Relaxed structures from a DFT study of TiCl4 adsorbed on fluorinated hexagonal La2O3(0001), with 15.0 F per nm²

They can include metastable forms and reference structures, such as a clean host or a free molecule. Learned potentials proposed many of the starting structures, and made any amorphous part.

A slab (Cl4F18La36O45Ti), relaxed in r2SCAN+rVV10 with the first 45 atoms held:
104
Lattice="11.7859 0 0 -5.893 10.2069 0 0 0 32" pbc="T T F"
O 1.963 1.134 5
O 5.891 1.134 5
O 9.82 1.134 5
O -0.001 4.536 5
O 3.927 4.536 5
O 7.856 4.536 5
O -1.966 7.938 5
O 1.963 7.938 5
O 5.891 7.938 5
La -0.001 2.267 5.603
La 3.928 2.267 5.603
La 7.856 2.267 5.603
La -1.965 5.67 5.603
La 1.963 5.67 5.603
La 5.892 5.67 5.603
La -3.93 9.072 5.603
La -0.001 9.072 5.603
La 3.928 9.072 5.603
O 3.926 0 7.106
O 7.855 0 7.106
O 11.784 0 7.106
O 1.962 3.402 7.106
O 5.891 3.402 7.106
O 9.82 3.402 7.106
O -0.002 6.805 7.106
O 3.926 6.805 7.106
O 7.855 6.805 7.106
La 1.96 1.131 8.585
La 5.888 1.131 8.585
La 9.817 1.131 8.585
La -0.005 4.533 8.585
La 3.924 4.533 8.585
La 7.853 4.533 8.585
La -1.969 7.936 8.585
La 1.96 7.936 8.585
La 5.888 7.936 8.585
O -0.004 2.265 9.241
O 3.924 2.265 9.241
O 7.853 2.265 9.241
O -1.968 5.668 9.241
O 1.96 5.668 9.241
O 5.889 5.668 9.241
O -3.933 9.07 9.241
O -0.004 9.07 9.241
O 3.924 9.07 9.241
O 2.011 1.097 10.96
O -2.043 7.889 10.982
O 5.876 7.997 10.978
O 9.71 1.042 11.114
O 5.883 1.276 11.109
O 3.969 4.524 11.136
O -0.008 4.582 11.108
O 1.979 7.904 11.133
O 7.941 4.485 11.15
La 0.026 2.189 11.741
La 7.877 2.245 11.725
La 3.817 2.261 11.667
La 1.977 5.632 11.742
La -1.91 5.733 11.737
La 5.967 5.79 11.715
La 3.937 8.984 11.694
La -3.935 9.086 11.741
La -0.103 9.096 11.743
O 1.756 3.031 13.162
O -0.325 7.234 13.242
O 4.453 6.723 13.254
O 0.285 0.035 13.393
O -4.08 7.25 13.428
O -2.126 9.988 13.39
O -1.326 2.943 13.487
O 1.2 9.966 13.491
F 6.182 4.314 13.64
F 4.308 2.54 14.076
F 3.669 9.197 14.149
O 1.927 5.717 14.15
F 7.833 2.411 14.279
F -2.16 5.413 14.299
La 2.161 1.215 14.764
La 0.139 4.327 14.828
La -2.069 7.863 14.788
La 1.628 7.917 14.836
La 5.821 8.132 14.814
La 3.965 4.914 14.893
La 9.951 1.232 15.042
La 5.928 1.008 15.1
La 7.78 4.507 15.544
F -3.927 9.158 15.632
F 0.219 2.124 15.816
F 2.318 3.58 15.91
F 5.943 5.941 15.851
F -0.153 6.421 15.925
F -0.221 9.011 15.853
F 3.584 7.079 15.956
F 7.981 0.373 16.144
F 3.908 0.877 16.25
F 5.939 3.216 16.154
F 9.711 3.378 16.203
F 5.172 9.842 16.266
F -3.332 6.597 16.592
Cl 6.34 7.972 18.305
Cl -1.796 8.194 18.351
Cl 7.903 4.617 18.535
Ti -3.572 6.9 18.628
Cl -3.51 6.88 20.817

A slab (Cl4F18La36O45Ti), relaxed in r2SCAN+rVV10 with the first 45 atoms held:
104
Lattice="11.7859 0 0 -5.893 10.2069 0 0 0 32" pbc="T T F"
O 1.963 1.134 5
O 5.891 1.134 5
O 9.82 1.134 5
O -0.001 4.536 5
O 3.927 4.536 5
O 7.856 4.536 5
O -1.966 7.938 5
O 1.963 7.938 5
O 5.891 7.938 5
La -0.001 2.267 5.603
La 3.928 2.267 5.603
La 7.856 2.267 5.603
La -1.965 5.67 5.603
La 1.963 5.67 5.603
La 5.892 5.67 5.603
La -3.93 9.072 5.603
La -0.001 9.072 5.603
La 3.928 9.072 5.603
O 3.926 0 7.106
O 7.855 0 7.106
O 11.784 0 7.106
O 1.962 3.402 7.106
O 5.891 3.402 7.106
O 9.82 3.402 7.106
O -0.002 6.805 7.106
O 3.926 6.805 7.106
O 7.855 6.805 7.106
La 1.96 1.131 8.585
La 5.888 1.131 8.585
La 9.817 1.131 8.585
La -0.005 4.533 8.585
La 3.924 4.533 8.585
La 7.853 4.533 8.585
La -1.969 7.936 8.585
La 1.96 7.936 8.585
La 5.888 7.936 8.585
O -0.004 2.265 9.241
O 3.924 2.265 9.241
O 7.853 2.265 9.241
O -1.968 5.668 9.241
O 1.96 5.668 9.241
O 5.889 5.668 9.241
O -3.933 9.07 9.241
O -0.004 9.07 9.241
O 3.924 9.07 9.241
O 2.009 1.098 10.966
O -2.044 7.9 10.973
O 5.874 8.008 10.981
O 9.724 1.036 11.106
O 5.885 1.286 11.117
O 3.954 4.529 11.149
O 7.945 4.477 11.145
O -0.014 4.553 11.119
O 1.994 7.906 11.117
La 7.886 2.233 11.725
La 3.817 2.262 11.682
La 1.955 5.644 11.738
La -1.911 5.745 11.695
La 5.967 5.791 11.703
La 3.931 8.985 11.719
La -3.93 9.089 11.746
La -0.096 9.099 11.737
La 0.03 2.173 11.762
O 1.749 3.022 13.193
O -0.28 7.227 13.198
O 4.473 6.755 13.257
O -4.103 7.148 13.406
O -2.1 10.007 13.372
O -5.508 10.176 13.443
O 1.254 9.94 13.455
O -1.31 2.815 13.564
F 6.156 4.227 13.563
F 4.294 2.534 14.109
O 1.947 5.72 14.142
F -2.057 5.354 14.161
F 3.771 9.248 14.236
F 7.872 2.36 14.278
La 2.177 1.183 14.802
La 0.17 4.31 14.83
La -2.031 7.797 14.772
La 1.655 7.945 14.84
La 5.884 8.078 14.802
La 3.943 4.902 14.869
La 5.943 0.997 15.072
La 9.926 1.268 15.186
La 7.809 4.581 15.385
F -3.872 9.111 15.616
F 0.223 2.132 15.848
F 5.913 5.876 15.809
F -0.257 8.996 15.85
F 2.321 3.59 15.937
F -0.118 6.427 15.896
F 3.594 7.087 15.942
F 7.95 0.164 16.082
F 6.116 3.163 16.176
F 9.684 3.483 16.21
F 3.97 0.894 16.252
F -3.231 6.499 16.35
F 5.393 9.861 16.477
Cl 5.922 7.731 18.223
Cl 1.711 0.784 18.278
Cl 9.828 1.153 18.361
Ti 5.701 9.94 18.513
Cl 5.593 9.832 20.702
